Relaxed structures: Fm-3m Ir(111) on P4/mmm MnGa(101)

4 cells of Ir(111) on 1 of MnGa(101), with [10-1] along [010]; the film is strained by +2.1% and −2.6% in the plane and +0.2% along its normal. The learned potential PET-MAD placed the film on the substrate, for up to three pairs of terminations. DFT then relaxed up to 6 Å on each side of the interface, with the rest of the substrate held and the rest of the film rigid, and the same atoms of each slab alone.

The interface (Ga12Ir24Mn12), relaxed in r2SCAN+rVV10:
48
Lattice="2.7659 0 0 0 9.1458 0 0 0 38.4" pbc="T T F"
Mn 0 0.781 7.121
Ga 1.383 3.067 7.121
Mn 0 5.354 7.121
Ga 1.383 7.64 7.121
Ga 1.383 0.167 9.323
Mn 0 2.454 9.323
Ga 1.383 4.74 9.323
Mn 0 7.027 9.323
Ga 1.383 1.84 11.526
Mn 0 4.127 11.526
Ga 1.383 6.413 11.526
Mn 0 8.7 11.526
Mn 0.001 1.229 13.734
Ga 1.383 3.514 13.725
Mn 0.001 5.802 13.734
Ga 1.383 8.087 13.725
Ga 1.384 0.607 15.928
Mn 0.001 2.892 15.923
Ga 1.384 5.179 15.928
Mn 0.001 7.465 15.923
Mn 0.001 4.556 18.1
Mn 0.001 9.129 18.1
Ga 1.384 2.278 18.154
Ga 1.384 6.851 18.154
Ir 1.385 3.813 20.248
Ir 1.385 8.386 20.248
Ir 0.002 1.511 20.251
Ir 0.002 6.084 20.251
Ir 1.385 2.277 22.48
Ir 0.002 4.563 22.487
Ir 1.385 6.85 22.48
Ir 0.002 9.136 22.487
Ir 1.385 0.728 24.686
Ir 0.002 3.013 24.686
Ir 1.385 5.301 24.686
Ir 0.002 7.586 24.686
Ir 0.002 1.47 26.905
Ir 1.385 3.757 26.905
Ir 0.002 6.043 26.905
Ir 1.385 8.33 26.905
Ir 1.387 2.211 29.105
Ir 0.004 4.497 29.105
Ir 1.387 6.784 29.105
Ir 0.004 9.07 29.105
Ir 1.386 0.662 31.27
Ir 0.003 2.948 31.27
Ir 1.386 5.235 31.27
Ir 0.003 7.521 31.27

The strained slab of Fm-3m Ir(111) alone (Ir24), relaxed in r2SCAN+rVV10:
24
Lattice="2.7659 0 0 0 9.1458 0 0 0 24" pbc="T T F"
Ir 0.001 1.52 6.523
Ir 1.384 3.806 6.523
Ir 0.001 6.093 6.523
Ir 1.384 8.379 6.523
Ir 1.384 2.267 8.69
Ir 0.001 4.554 8.69
Ir 1.384 6.84 8.69
Ir 0.001 9.127 8.69
Ir 1.383 0.719 10.9
Ir 0.001 3.006 10.9
Ir 1.383 5.292 10.9
Ir 0.001 7.578 10.9
Ir 2.765 1.465 13.119
Ir 1.382 3.752 13.119
Ir 2.765 6.038 13.119
Ir 1.382 8.325 13.119
Ir 1.384 2.206 15.319
Ir 0.001 4.492 15.319
Ir 1.384 6.779 15.319
Ir 0.001 9.065 15.319
Ir 1.384 0.657 17.483
Ir 0.001 2.943 17.483
Ir 1.384 5.23 17.483
Ir 0.001 7.516 17.483
